Relaxed surfaces of Zr2Rh5ZnB2 (P4/mbm)

Miller indices refer to the conventional cell with roughly a = 9.3 Å, c = 3.2 Å. A slab's termination, or an adsorbate's site, needn't be the most stable one. Unless it was free, the lattice is the bulk crystal's, which may come from another functional.

A (001) slab (16 B, 40 Rh, 8 Zn and 16 Zr atoms), relaxed in r2SCAN with the first 40 atoms held:
80
Lattice="9.2081 0 0 0 9.2081 0 0 0 26.0614" pbc="T T F"
Zn 0 0 10.66
B 5.746 1.142 10.66
Zr 2.985 1.619 10.66
Zr 7.589 2.985 10.66
B 1.142 3.462 10.66
Zn 4.604 4.604 10.66
B 8.066 5.746 10.66
Zr 1.619 6.223 10.66
Zr 6.223 7.589 10.66
B 3.462 8.066 10.66
Rh 4.604 0 12.241
Rh 7.206 0.652 12.241
Rh 0.652 2.002 12.241
Rh 5.256 2.602 12.241
Rh 2.602 3.952 12.241
Rh 0 4.604 12.241
Rh 6.606 5.256 12.241
Rh 3.952 6.606 12.241
Rh 8.556 7.206 12.241
Rh 2.002 8.556 12.241
Zn 0 0 13.821
B 5.746 1.142 13.821
Zr 2.985 1.619 13.821
Zr 7.589 2.985 13.821
B 1.142 3.462 13.821
Zn 4.604 4.604 13.821
B 8.066 5.746 13.821
Zr 1.619 6.223 13.821
Zr 6.223 7.589 13.821
B 3.462 8.066 13.821
Rh 4.604 0 15.401
Rh 7.206 0.652 15.401
Rh 0.652 2.002 15.401
Rh 5.256 2.602 15.401
Rh 2.602 3.952 15.401
Rh 0 4.604 15.401
Rh 6.606 5.256 15.401
Rh 3.952 6.606 15.401
Rh 8.556 7.206 15.401
Rh 2.002 8.556 15.401
Zr 3.157 1.447 7.453
Zr 7.761 3.157 7.453
Zr 1.447 6.051 7.453
Zr 6.051 7.761 7.453
Zn 0 0 7.649
B 5.77 1.165 7.555
B 1.165 3.439 7.555
Zn 4.604 4.604 7.649
B 8.043 5.77 7.555
B 3.439 8.043 7.555
Rh 7.207 0.672 9.02
Rh 0.672 2.001 9.02
Rh 5.276 2.603 9.02
Rh 2.603 3.932 9.02
Rh 6.605 5.276 9.02
Rh 3.932 6.605 9.02
Rh 8.536 7.207 9.02
Rh 2.001 8.536 9.02
Rh 4.604 0 9.142
Rh 0 4.604 9.142
Zn 0 0 16.893
Zn 4.604 4.604 16.893
B 5.72 1.116 17.024
B 1.116 3.488 17.024
B 8.092 5.72 17.024
B 3.488 8.092 17.024
Zr 2.99 1.614 17.131
Zr 7.594 2.99 17.131
Zr 1.614 6.218 17.131
Zr 6.218 7.594 17.131
Rh 7.251 0.642 18.358
Rh 0.642 1.957 18.358
Rh 5.246 2.647 18.358
Rh 2.647 3.962 18.358
Rh 6.561 5.246 18.358
Rh 3.962 6.561 18.358
Rh 8.566 7.251 18.358
Rh 1.957 8.566 18.358
Rh 4.604 0 18.488
Rh 0 4.604 18.488

A (311) slab (20 B, 50 Rh, 10 Zn and 20 Zr atoms), relaxed in r2SCAN:
100
Lattice="9.7354 0 0 -3.0779 12.8534 0 0 0 25.7291" pbc="T T F"
Rh -1.095 10.665 7.887
B 1.227 4.311 8.196
Zr -0.482 7.997 8.159
Rh 2.16 2.487 8.369
Zn 6.594 6.28 8.441
Zr 4.283 9.984 8.395
Zn 0.271 12.778 8.547
B 6.619 1.584 8.647
Rh -0.744 5.159 8.591
Rh 6.658 8.924 8.6
B 6.675 11.119 8.58
Rh 1.677 6.393 8.673
Rh 4.984 12.807 8.659
Zr -0.43 2.368 8.828
Zr 3.878 4.489 8.84
Rh 6.601 3.692 8.864
Rh 4.195 7.359 8.925
B 2.32 8.444 8.994
Rh 1.392 10.366 9.069
Rh 4.73 1.828 9.704
Rh -2.196 12.832 9.671
B 0.173 6.258 10.176
Zr 2.96 12.258 10.185
Rh 1.214 4.271 10.321
Zr -1.344 10.148 10.312
Rh 7.983 7.288 10.572
Rh 5.68 10.991 10.568
B 8.743 0.34 10.662
Rh 7.214 1.937 10.747
B 5.539 3.584 10.697
Rh 0.717 8.354 10.686
Zn 2.317 1.927 10.794
Zn 5.595 8.375 10.837
Rh 5.548 5.741 10.898
Rh 3.196 9.441 10.902
Zr 8.216 4.446 11.051
Zr 2.849 6.547 11.103
B 1.311 10.484 11.223
Rh 0.317 12.459 11.204
Rh -0.08 2.048 11.797
Rh 3.687 3.926 11.765
B -0.839 8.3 12.325
Rh 0.135 6.322 12.36
Zr -2.297 12.294 12.417
Zr 5.142 1.428 12.5
Rh 7.806 0.18 12.637
Rh 7 9.369 12.797
B 7.737 2.379 12.877
Zn 1.277 4.001 12.865
Rh 6.145 4.001 12.865
B 4.552 5.624 12.852
Rh -0.262 10.428 12.865
Zn 4.606 10.428 12.865
Rh 2.211 11.487 12.932
Rh 4.483 7.822 13.092
Zr 7.147 6.574 13.23
Zr 1.773 8.562 13.312
Rh 2.419 1.681 13.369
B 0.314 12.556 13.404
Rh 2.634 5.954 13.933
Rh 8.602 4.077 13.964
Rh -0.841 8.397 14.525
B -1.836 10.372 14.506
Zr -0.296 1.455 14.626
Zr 4.073 3.557 14.678
Rh 6.741 2.262 14.831
Rh 6.015 11.415 14.827
Zn 0.237 6.075 14.935
Zn 3.617 12.48 14.892
B 6.75 4.418 15.032
Rh 5.075 6.065 14.982
Rh -1.241 12.502 15.043
B 3.546 7.662 15.067
Rh 4.306 0.714 15.157
Rh 3.531 9.865 15.161
Rh 1.34 3.731 15.408
Zr 0.82 10.707 15.417
Zr 6.251 8.598 15.544
B 2.381 1.744 15.553
Rh 7.559 6.174 16.025
Rh 1.671 8.024 16.058
Rh -1.916 10.49 16.66
B -2.844 12.411 16.735
Rh 8.095 0.643 16.804
Zr 8.411 3.513 16.889
Rh 5.688 4.311 16.865
Zr 2.984 5.634 16.901
Rh 0.877 1.609 17.056
Rh 3.298 2.843 17.138
B 5.67 6.418 17.082
Rh 4.227 8.048 17.07
B 2.536 9.737 17.149
Rh 2.553 11.932 17.129
Zn -0.795 8.077 17.182
Zn 5.695 1.722 17.288
Zr 4.929 10.872 17.334
Rh 0.394 5.516 17.36
B 1.327 3.691 17.533
Zr 3.036 0.005 17.57
Rh 0.57 10.19 17.842

A (210) slab (12 B, 30 Rh, 6 Zn and 12 Zr atoms), relaxed in r2SCAN with the first 26 atoms held:
60
Lattice="3.1604 0 0 0 20.59 0 0 0 27.5804" pbc="T T F"
Zr 0 13.078 11.618
Rh 1.58 1.747 11.708
Rh 1.58 6.177 11.731
Zn 0 16.472 11.731
Rh 1.58 10.607 11.754
Zr 0 19.866 11.844
Zr 0 8.349 12.455
Rh 1.58 14.973 13.209
Rh 1.58 17.95 13.23
B 0 5.666 13.263
B 0 10.822 13.28
Rh 1.58 4.141 13.478
Zn 0 2.059 13.79
Rh 1.58 12.354 13.79
Rh 1.58 20.567 14.103
B 0 13.886 14.301
B 0 19.042 14.317
Rh 1.58 6.758 14.35
Rh 1.58 9.735 14.371
Zr 0 16.359 15.125
Zr 0 4.842 15.736
Zn 0 8.236 15.849
Rh 1.58 14.101 15.826
Rh 1.58 18.531 15.849
Rh 1.58 2.371 15.872
Zr 0 11.63 15.962
Zr 0 0.713 7.644
Rh 1.58 14.522 7.678
Rh 1.58 18.864 7.694
Zr 0 16.507 8.417
Rh 1.58 2.615 9.055
B 0 13.879 9.061
B 0 19.021 9.145
Rh 1.58 5.432 9.233
Rh 1.58 12.403 9.505
Rh 1.58 0.008 9.681
Zn 0 10.275 9.664
B 0 6.69 9.988
B 0 1.591 10.144
Rh 1.58 8.203 10.08
Rh 1.58 15.012 10.264
Rh 1.58 17.967 10.294
Zr 0 4.037 11.006
Zr 0 0.046 16.603
Rh 1.58 6.752 17.304
B 0 2.562 17.377
Rh 1.58 16.462 17.474
Rh 1.58 9.619 17.619
B 0 17.93 17.575
Rh 1.58 4.113 17.898
Zn 0 14.395 17.933
Rh 1.58 12.242 18.113
B 0 10.819 18.295
B 0 5.661 18.398
Rh 1.58 19.145 18.408
Rh 1.58 1.567 18.57
Zr 0 8.047 19.22
Zn 0 20.586 19.821
Rh 1.58 5.86 19.878
Zr 0 3.535 20.012

A (201) slab (16 B, 40 Rh, 8 Zn and 16 Zr atoms), relaxed in r2SCAN:
80
Lattice="9.2081 0 0 0 11.1688 0 0 0 25.4224" pbc="T T F"
Zn 4.656 7.649 7.672
Rh 0.583 4.583 7.96
Rh 3.984 10.159 7.997
B 3.505 0.962 8.284
B 1.063 6.534 8.271
Zr 6.134 0.406 8.412
Zr 7.655 5.997 8.428
Rh 7.203 3.229 8.68
Rh 6.629 8.87 8.655
Rh 4.579 2.743 8.914
Rh 0 8.322 8.917
Zr 2.926 4.843 9.118
Zr 1.628 10.455 9.09
Rh 2.612 7.653 9.18
Rh 1.964 2.078 9.252
B 8.121 10.194 9.338
B 5.749 4.539 9.401
Rh 8.554 1.026 9.888
Rh 5.275 6.574 9.887
Zn 0.008 3.548 10.193
Zn 4.615 9.142 10.216
Rh 3.979 0.537 10.343
Rh 0.627 6.122 10.344
B 3.439 2.684 10.729
B 1.152 8.267 10.723
Zr 6.261 2.278 10.989
Zr 7.56 7.865 11.002
Rh 6.615 10.652 11.042
Rh 7.209 5.076 11.069
Rh 4.599 4.498 11.401
Rh 0.013 10.093 11.4
Zr 1.584 1.128 11.75
Zr 3.017 6.705 11.745
Rh 2.007 3.973 11.784
Rh 2.601 9.535 11.757
B 8.079 0.745 12.042
B 5.743 6.317 12.069
Rh 8.549 2.836 12.595
Rh 5.262 8.402 12.594
Zn 0.006 5.371 12.717
Zn 4.61 10.945 12.705
Rh 3.945 2.311 12.827
Rh 0.658 7.914 12.828
B 3.475 4.402 13.381
B 1.139 9.999 13.353
Rh 6.611 1.174 13.638
Zr 6.188 4.019 13.672
Rh 7.205 6.781 13.666
Zr 7.621 9.61 13.677
Rh 9.203 0.649 14.021
Rh 4.617 6.223 14.023
Rh 2.605 0.071 14.354
Zr 1.657 2.869 14.433
Rh 2.011 5.663 14.38
Zr 2.956 8.451 14.421
B 8.043 2.463 14.694
B 5.756 8.048 14.7
Rh 8.583 4.61 15.08
Rh 5.231 10.194 15.079
Zn 4.612 1.599 15.23
Zn 0.011 7.173 15.207
Rh 3.95 4.121 15.534
Rh 0.671 9.742 15.535
B 1.145 0.608 16.022
B 3.517 6.122 16.085
Rh 6.568 3.069 16.17
Rh 7.216 8.663 16.242
Zr 7.53 0.304 16.305
Zr 6.233 5.861 16.332
Rh 9.183 2.404 16.508
Rh 4.604 7.994 16.505
Rh 2.599 1.918 16.742
Rh 2.025 7.446 16.767
Zr 1.53 4.741 17.011
Zr 3.051 10.319 16.994
B 8.109 4.185 17.139
B 5.668 9.782 17.151
Rh 8.588 6.157 17.425
Rh 5.188 0.564 17.463
Zn 0.052 8.667 17.751

A (110) slab (8 B, 20 Rh, 4 Zn and 8 Zr atoms), relaxed in r2SCAN:
40
Lattice="3.1604 0 0 0 13.0223 0 0 0 28.0223" pbc="T T F"
Zn 0 12.931 7.654
Rh 1.58 11.106 8.537
Zr 0 3.403 8.565
Rh 1.58 8.239 8.656
B 0 9.656 8.961
Rh 1.58 1.075 9.284
Rh 1.58 5.571 9.368
B 0 1.635 10.739
Rh 1.58 3.277 10.746
B 0 4.925 10.723
Zr 0 12.011 10.681
Zr 0 7.506 10.806
Rh 1.58 9.746 10.789
Rh 1.58 0.939 12.082
Rh 1.58 5.573 12.169
B 0 9.779 12.355
Zr 0 3.275 13.039
Rh 1.58 11.158 13.049
Rh 1.58 8.402 13.11
Zn 0 0.014 13.978
Zn 0 6.526 14.044
Rh 1.58 1.891 14.912
Rh 1.58 4.647 14.973
Zr 0 9.786 14.984
B 0 3.268 15.667
Rh 1.58 7.45 15.941
Rh 1.58 12.084 15.853
Zr 0 0.995 17.217
Rh 1.58 3.235 17.233
Zr 0 5.499 17.341
B 0 8.146 17.284
Rh 1.58 9.788 17.277
B 0 11.436 17.299
Rh 1.58 7.587 18.738
Rh 1.58 12.082 18.654
B 0 3.145 19.062
Rh 1.58 1.728 19.366
Rh 1.58 4.595 19.485
Zr 0 9.915 19.457
Zn 0 6.42 20.368

A (311) slab (20 B, 50 Rh, 10 Zn and 20 Zr atoms), relaxed in r2SCAN with the first 36 atoms held:
100
Lattice="9.7354 0 0 -3.0779 12.8534 0 0 0 25.1872" pbc="T T F"
B 3.383 6.29 10.721
Rh 2.406 8.268 10.659
Rh -1.13 10.72 11.241
Rh 2.657 12.561 11.263
Rh 2.199 2.159 11.845
B 1.223 4.137 11.783
Zr -0.255 8.093 11.887
Zr 4.1 10.114 12.005
Rh 6.761 8.881 12.148
Rh -0.671 5.2 12.172
B 6.604 1.432 12.331
Rh 1.79 6.257 12.323
Zn 6.658 6.257 12.323
B 6.711 11.081 12.314
Zn 0.251 12.683 12.323
Rh 5.119 12.683 12.323
Rh 6.554 3.632 12.497
Rh 4.251 7.313 12.473
Zr -0.521 2.399 12.64
Zr 3.834 4.421 12.758
Rh 1.38 10.354 12.8
B 2.357 8.376 12.862
Rh 4.709 1.793 13.404
Rh -2.156 12.806 13.383
B 0.197 6.223 13.924
Rh 1.173 4.245 13.987
Zr -1.28 10.178 14.029
Zr 3.074 12.2 14.146
Rh -1.697 7.286 14.314
Rh 5.735 10.967 14.29
B 8.763 0.313 14.455
Zn 2.303 1.916 14.464
Rh 7.17 1.916 14.464
B 5.578 3.518 14.473
Rh 0.764 8.342 14.464
Zn 5.632 8.342 14.464
B 3.274 0.114 7.654
Zr 1.539 3.711 7.669
Rh 1.115 11.138 7.827
Zn 8.638 2.112 7.93
Zr 6.332 5.79 7.87
Rh 1.312 0.99 8.05
Rh 3.743 2.198 8.135
Rh -0.878 4.834 8.084
B -1.11 6.961 8.123
Zn 2.271 8.583 8.083
Rh 7.032 8.631 8.15
B 5.586 10.26 8.113
Zr 5.912 0.284 8.3
Zr -1.481 11.039 8.278
Rh 5.576 12.366 8.325
Rh 6.232 3.202 8.371
B 4.349 4.266 8.446
Rh 3.47 6.215 8.589
Rh -0.153 8.602 9.137
Rh 3.701 10.507 9.161
Zr 0.798 6.076 9.629
B 2.248 2.068 9.665
Zr 5.052 8.077 9.72
Rh 3.26 0.081 9.783
Rh 0.32 3.11 10.041
Rh 2.772 4.174 10.142
Rh 7.7 6.814 10.058
Zn 7.669 4.185 10.243
B -2.039 9.025 10.161
Zn 1.275 10.586 10.246
Rh 6.161 10.621 10.224
B 4.496 12.247 10.159
Rh 7.573 1.55 10.348
Rh 5.266 5.239 10.38
Zr 0.525 0.279 10.495
Zr 4.887 2.345 10.573
Rh 5.559 5.72 14.622
Rh 3.243 9.388 14.625
Zr 8.187 4.492 14.831
Zr 2.818 6.502 14.922
Rh 0.321 12.425 14.864
B 1.346 10.429 15.015
Rh -0.094 1.996 15.489
Rh 3.688 3.875 15.467
Rh 0.131 6.349 16.116
B -0.8 8.238 16.221
Rh 7.744 0.175 16.339
Zr 5.058 1.502 16.334
Rh 7.088 9.335 16.267
Zr -2.35 12.224 16.294
Rh 6.139 3.928 16.53
Rh -0.163 10.308 16.505
B 7.798 2.373 16.585
Zn 1.343 3.903 16.632
B 4.585 5.558 16.644
Rh 4.574 7.736 16.633
Rh 2.272 11.518 16.599
Zn 4.675 10.405 16.707
Rh 2.474 1.329 16.869
Zr 7.018 6.622 16.875
Zr 1.916 8.627 17.027
B 0.327 12.371 16.995
Rh 8.645 4.184 17.321
Rh 2.61 6.019 17.374

A (221) slab (20 B, 50 Rh, 10 Zn and 20 Zr atoms), relaxed in r2SCAN with the first 34 atoms held:
100
Lattice="11.1688 0 0 3.5772 10.5805 0 0 0 26.3382" pbc="T T F"
Rh 4.552 2.091 11.075
Rh 10.812 8.933 11.075
Rh 6.835 7.214 11.37
Rh 5.227 9.455 11.37
Zr 8.045 9.78 11.574
Rh 6.697 0.799 12.035
B 12.235 4.772 12.044
Rh 2.902 6.089 12.035
B 4.737 7.406 12.026
Zr 8.926 2.398 12.496
Rh 11.744 2.723 12.7
Rh 10.136 4.964 12.7
Rh 6.16 3.245 12.996
Rh 12.42 10.086 12.996
Zn 0.219 0.157 13.169
B 4.862 1.469 13.169
Zr 3.342 3.587 13.169
Zn 7.592 5.447 13.169
Zr 11.841 7.307 13.169
B 10.322 9.426 13.169
Rh 2.763 0.808 13.342
Rh 9.023 7.649 13.342
Rh 5.047 5.931 13.638
Rh 3.439 8.172 13.638
Zr 6.257 8.496 13.842
B 10.446 3.488 14.312
Rh 12.282 4.805 14.303
B 2.949 6.123 14.294
Rh 8.486 10.096 14.303
Zr 7.138 1.115 14.764
Rh 9.956 1.439 14.968
Rh 8.348 3.68 14.968
Rh 4.371 1.962 15.264
Rh 10.631 8.803 15.264
B 4.525 7.254 7.648
Rh 6.182 8.443 7.623
Zr 12.542 4.992 7.998
Rh 4.151 5.274 8.306
Rh 13.698 7.533 8.306
Zn 3.779 2.7 8.546
Zn 11.141 8.006 8.546
Zr 7.077 6.195 8.648
Zr 4.34 10.01 8.648
Rh 1.083 2.177 8.664
Rh 9.782 5.619 8.664
B 10.3 1.373 8.768
B 8.396 4.027 8.768
Rh 6.296 3.467 8.925
Rh 12.674 10.144 8.925
Rh 3.473 0.179 9.23
Zr 6.225 0.46 9.189
Rh 8.655 8.522 9.23
B 6.549 8.706 9.688
Rh 8.454 2.059 9.77
B 2.843 6.047 9.787
Rh 4.722 7.395 9.816
Zr 10.66 3.642 10.115
Rh 2.359 4.012 10.433
Rh 11.93 6.24 10.433
Rh 10.624 0.783 10.815
Rh 7.94 4.523 10.815
B 8.498 0.102 10.898
Zn 2.001 1.439 10.924
B 6.614 2.727 10.898
Zr 5.151 4.895 10.877
Zn 9.377 6.725 10.924
Zr 13.66 8.602 10.877
Zr 1.506 2.276 15.441
Zn 5.811 4.167 15.378
Zr 10.011 5.988 15.441
Zn 13.182 9.46 15.378
B 3.095 0.207 15.456
B 8.561 8.156 15.456
Rh 7.237 6.354 15.567
Rh 4.541 10.111 15.567
Rh 3.279 4.66 15.905
Rh 12.837 6.904 15.905
Zr 4.509 7.242 16.143
B 12.396 4.888 16.537
Rh 6.804 8.889 16.536
Rh 10.416 3.467 16.613
B 8.65 2.199 16.663
Rh 8.177 0.171 17.075
Rh 6.577 2.401 17.075
Zr 8.96 10.436 17.155
Rh 2.49 0.773 17.423
Rh 8.902 7.401 17.423
Zr 10.766 0.903 17.681
Zr 8.1 4.62 17.681
Rh 5.454 5.152 17.682
B 6.797 6.847 17.665
Rh 14 8.807 17.682
B 4.867 9.536 17.665
Zn 4.109 2.857 17.806
Zn 11.396 8.267 17.806
Rh 1.586 3.397 17.998
Rh 11.099 5.704 17.998
Zr 2.748 5.979 18.389
B 10.914 3.824 18.616
Rh 5.154 7.705 18.606

A (310) slab (16 B, 40 Rh, 8 Zn and 16 Zr atoms), relaxed in r2SCAN with the first 32 atoms held:
80
Lattice="3.1604 0 0 0 29.1187 0 0 0 27.1324" pbc="T T F"
Zn 0 2.912 11.631
B 0 13.825 11.642
Rh 1.58 15.366 11.645
Zn 0 17.471 11.631
Rh 1.58 19.577 11.616
B 0 21.117 11.619
Zr 0 11.055 12.063
Zr 0 6.256 12.223
Rh 1.58 8.721 12.437
B 0 26.219 12.365
Rh 1.58 22.044 12.849
Rh 1.58 1.219 12.882
Rh 1.58 13.103 13.087
Rh 1.58 27.663 13.087
Rh 1.58 4.163 13.324
Rh 1.58 24.988 13.291
Rh 1.58 17.486 13.736
B 0 29.107 13.809
Zr 0 19.951 13.95
Zr 0 15.151 14.111
Zn 0 8.736 14.543
Rh 1.58 10.841 14.528
B 0 12.381 14.531
Zn 0 23.295 14.543
B 0 5.09 14.554
Rh 1.58 6.63 14.557
Zr 0 2.32 14.974
Zr 0 26.639 15.135
B 0 17.483 15.276
Rh 1.58 29.104 15.349
Rh 1.58 13.308 15.761
Rh 1.58 21.602 15.794
Rh 1.58 21.462 7.651
Rh 1.58 5.836 7.975
Zr 0 8.173 8.17
Zr 0 3.57 8.331
B 0 22.539 8.605
Zn 0 26.201 8.712
B 0 0.685 8.871
Zn 0 11.677 8.856
Rh 1.58 24.068 8.859
Rh 1.58 28.375 8.854
Zr 0 19.66 9.128
Zr 0 15.3 9.396
B 0 5.831 9.458
Rh 1.58 17.441 9.595
Rh 1.58 1.791 9.695
Rh 1.58 9.928 9.896
Rh 1.58 7.298 10.18
Rh 1.58 21.787 10.188
Rh 1.58 4.597 10.399
Rh 1.58 12.996 10.364
Rh 1.58 26.213 10.825
B 0 8.737 10.906
Zr 0 23.846 11.148
Zr 0 28.69 11.085
Rh 1.58 4.357 15.964
Rh 1.58 18.918 16.004
Rh 1.58 24.521 16.208
Rh 1.58 16.275 16.26
Rh 1.58 8.746 16.654
Zr 0 11.07 16.846
B 0 20.419 16.757
Zr 0 6.368 17.031
Rh 1.58 2.098 17.316
Rh 1.58 27.003 17.317
Zn 0 -0.001 17.467
Zn 0 14.615 17.507
B 0 25.473 17.544
B 0 3.553 17.659
Zr 0 22.792 17.854
Zr 0 17.998 17.971
Rh 1.58 20.343 18.223
B 0 8.683 18.345
Rh 1.58 4.654 18.546
Rh 1.58 12.746 18.553
Rh 1.58 24.665 18.84
Rh 1.58 7.38 18.947
Rh 1.58 10.131 18.996
B 0 11.662 19.24

A (110) slab (8 B, 20 Rh, 4 Zn and 8 Zr atoms), relaxed in r2SCAN with the first 14 atoms held:
40
Lattice="3.1604 0 0 0 13.0223 0 0 0 27.0676" pbc="T T F"
Rh 1.58 7.466 12.135
Rh 1.58 12.068 12.135
B 0 3.256 12.37
Zr 0 9.767 13.045
Rh 1.58 1.876 13.056
Rh 1.58 4.635 13.056
Zn 0 0 14.011
Zn 0 6.511 14.011
Zr 0 3.256 14.977
Rh 1.58 8.388 14.966
Rh 1.58 11.146 14.966
B 0 9.767 15.652
Rh 1.58 0.955 15.888
Rh 1.58 5.556 15.888
Zn 0 0.06 7.636
Zn 0 6.451 7.636
Rh 1.58 1.85 8.535
Rh 1.58 4.661 8.535
Zr 0 9.767 8.568
B 0 3.256 8.948
Rh 1.58 7.542 9.327
Rh 1.58 11.992 9.327
Zr 0 1.019 10.718
Zr 0 5.492 10.718
Rh 1.58 9.767 10.747
Rh 1.58 3.256 10.774
B 0 8.127 10.787
B 0 11.407 10.787
Rh 1.58 9.767 17.238
B 0 1.605 17.336
Rh 1.58 3.256 17.281
B 0 4.906 17.336
Zr 0 7.504 17.292
Zr 0 12.029 17.292
Rh 1.58 0.98 18.69
Rh 1.58 5.531 18.69
B 0 9.767 19.049
Zr 0 3.256 19.441
Rh 1.58 8.302 19.383
Rh 1.58 11.231 19.383

A (100) slab (8 B, 20 Rh, 4 Zn and 8 Zr atoms), relaxed in r2SCAN with the first 20 atoms held:
40
Lattice="3.1604 0 0 0 9.2081 0 0 0 32.9389" pbc="T T F"
Zr 0 1.619 12.104
Rh 1.58 3.952 12.487
Rh 1.58 8.556 13.087
Zr 0 6.223 13.47
B 0 3.462 13.947
Rh 1.58 2.002 14.437
Zn 0 0 15.089
Rh 1.58 4.604 15.089
Rh 1.58 7.206 15.741
B 0 5.746 16.231
Zr 0 2.985 16.708
Rh 1.58 0.652 17.091
Rh 1.58 5.256 17.691
Zr 0 7.589 18.074
B 0 1.142 18.551
Rh 1.58 2.602 19.041
Rh 1.58 0 19.693
Zn 0 4.604 19.693
Rh 1.58 6.606 20.345
B 0 8.066 20.835
Zr 0 3.268 7.771
Rh 1.58 0.826 7.907
Rh 1.58 5.276 8.584
Zr 0 7.503 8.79
B 0 1.12 9.274
Rh 1.58 2.614 9.924
Zn 0 4.628 10.522
Rh 1.58 9.178 10.454
Rh 1.58 6.615 11.156
B 0 8.065 11.594
Zr 0 1.632 21.339
Rh 1.58 3.955 21.716
Rh 1.58 8.545 22.281
Zr 0 6.12 22.622
B 0 3.418 23.294
Rh 1.58 1.951 23.533
Zn 0 0.037 24.32
Rh 1.58 4.578 24.38
Rh 1.58 7.198 24.804
B 0 5.946 25.087

A (320) slab (16 B, 40 Rh, 8 Zn and 16 Zr atoms), relaxed in r2SCAN with the first 36 atoms held:
80
Lattice="3.1604 0 0 0 33.2004 0 0 0 27.4607" pbc="T T F"
Rh 1.58 16.573 11.398
Rh 1.58 3.263 11.549
Zr 0 9.907 11.471
Rh 1.58 22.235 11.59
Zr 0 0.828 11.99
B 0 12.463 11.982
B 0 20.748 11.993
Rh 1.58 14.046 12.299
Zn 0 30.647 12.299
B 0 7.345 12.605
B 0 15.63 12.616
Zr 0 27.265 12.608
Rh 1.58 5.858 13.008
Rh 1.58 24.83 13.049
Zr 0 18.186 13.127
Rh 1.58 11.52 13.2
Rh 1.58 8.563 13.549
Zn 0 3.831 13.576
Rh 1.58 20.431 13.576
Rh 1.58 32.299 13.603
Zr 0 22.676 14.025
Rh 1.58 29.342 13.952
Rh 1.58 1.804 14.144
Rh 1.58 16.032 14.103
B 0 0.317 14.547
Zr 0 13.597 14.544
B 0 25.232 14.536
Zn 0 10.216 14.853
Rh 1.58 26.816 14.853
Zr 0 6.834 15.162
B 0 20.114 15.159
B 0 28.399 15.17
Rh 1.58 4.399 15.603
Rh 1.58 18.627 15.562
Zr 0 30.955 15.681
Rh 1.58 24.289 15.754
Zr 0 1.728 7.642
Rh 1.58 32.516 7.998
Rh 1.58 28.205 8.514
Zn 0 11.377 8.613
Rh 1.58 6.601 8.659
Rh 1.58 3.796 8.813
Zr 0 30.271 8.998
Rh 1.58 9.439 9.138
B 0 7.936 9.264
B 0 32.851 9.418
Rh 1.58 1.284 9.752
B 0 2.912 10.011
B 0 27.747 9.969
Zr 0 14.619 10.185
Rh 1.58 12.177 10.453
Zr 0 5.44 10.584
Rh 1.58 26.333 10.597
Rh 1.58 31.949 10.689
Rh 1.58 7.658 11.05
Zn 0 24.235 11.003
Rh 1.58 29.013 11.019
Rh 1.58 19.366 11.23
Rh 1.58 21.406 15.995
Rh 1.58 33.179 16.109
Zn 0 16.616 16.163
Rh 1.58 11.809 16.439
Rh 1.58 8.92 16.48
Zr 0 2.169 16.626
Rh 1.58 14.475 16.612
Rh 1.58 28.77 16.675
B 0 13.093 16.959
Zr 0 26.508 17.022
B 0 4.766 17.071
Zn 0 22.951 17.269
Rh 1.58 6.372 17.4
B 0 7.97 17.704
Rh 1.58 31.279 17.905
B 0 32.741 17.865
Zr 0 10.443 18.216
Rh 1.58 3.923 18.378
Rh 1.58 0.874 18.574
Rh 1.58 8.358 19.143
Zr 0 6.062 19.567
Zn 0 2.491 19.787

A (410) slab (20 B, 50 Rh, 10 Zn and 20 Zr atoms), relaxed in r2SCAN with the first 31 atoms held:
100
Lattice="3.1604 0 0 0 37.9661 0 0 0 25.8806" pbc="T T F"
Zr 0 32.113 10.911
Rh 1.58 16.897 10.983
Rh 1.58 27.783 10.997
B 0 29.319 11.118
Zr 0 36.911 11.12
Rh 1.58 12.284 11.517
B 0 8.084 11.681
Zn 0 2.233 11.967
Rh 1.58 21.216 11.967
B 0 34.348 12.253
Rh 1.58 30.148 12.416
Zr 0 5.522 12.813
B 0 13.114 12.815
Rh 1.58 14.65 12.936
Zr 0 10.32 13.022
Rh 1.58 25.536 12.95
Rh 1.58 0.449 13.084
Zn 0 16.75 13.083
Zr 0 23.18 13.145
Rh 1.58 33.05 13.082
Rh 1.58 35.733 13.083
Rh 1.58 7.963 13.216
Rh 1.58 18.85 13.23
B 0 20.386 13.351
Zr 0 27.978 13.353
Rh 1.58 3.351 13.751
B 0 37.117 13.914
Rh 1.58 12.283 14.2
Zn 0 31.266 14.2
B 0 25.415 14.486
Rh 1.58 21.215 14.649
Rh 1.58 1.219 7.596
Zn 0 20.143 7.649
Rh 1.58 9.855 8.16
B 0 14.134 8.153
Zr 0 23.669 8.444
Rh 1.58 5.351 8.539
Rh 1.58 15.641 8.555
B 0 31.169 8.601
Rh 1.58 32.502 8.599
Zn 0 34.646 8.581
Rh 1.58 12.981 8.667
Rh 1.58 18.405 8.72
Zr 0 27.858 8.688
B 0 0.303 8.794
Zr 0 3.002 8.777
Zr 0 7.965 8.854
Rh 1.58 25.761 8.855
Rh 1.58 36.726 8.918
Rh 1.58 21.376 9.233
B 0 17.036 9.344
Rh 1.58 30.02 9.541
Zn 0 11.156 9.732
B 0 5.32 9.983
Rh 1.58 1.127 10.229
Zr 0 14.545 10.593
B 0 22.076 10.562
Rh 1.58 23.596 10.748
Rh 1.58 34.479 10.718
Rh 1.58 6.715 10.838
Zr 0 19.255 10.752
Rh 1.58 4.021 10.914
Rh 1.58 9.393 10.901
Zn 0 25.685 10.906
Zr 0 34.548 14.994
B 0 4.217 15.108
Rh 1.58 5.739 15.143
Zr 0 1.448 15.164
Rh 1.58 16.612 15.203
Zn 0 7.851 15.272
Rh 1.58 24.1 15.266
Rh 1.58 26.766 15.322
Rh 1.58 29.469 15.292
Rh 1.58 9.935 15.44
Zr 0 14.25 15.367
Rh 1.58 36.99 15.448
Zr 0 18.941 15.578
B 0 11.507 15.682
B 0 28.114 16.168
Rh 1.58 32.229 16.2
Zn 0 22.324 16.436
Rh 1.58 3.518 16.63
Rh 1.58 12.26 16.902
B 0 16.407 16.877
B 0 33.266 17.112
Rh 1.58 34.678 17.246
Rh 1.58 7.787 17.327
Zr 0 25.516 17.333
Rh 1.58 15.019 17.369
Zr 0 30.344 17.383
Rh 1.58 1.011 17.496
B 0 2.323 17.526
Zr 0 5.693 17.473
Rh 1.58 20.485 17.501
Rh 1.58 17.817 17.623
Rh 1.58 28.123 17.631
Zn 0 36.809 17.564
Zr 0 9.928 17.705
B 0 19.328 18.022
Rh 1.58 23.619 18.005
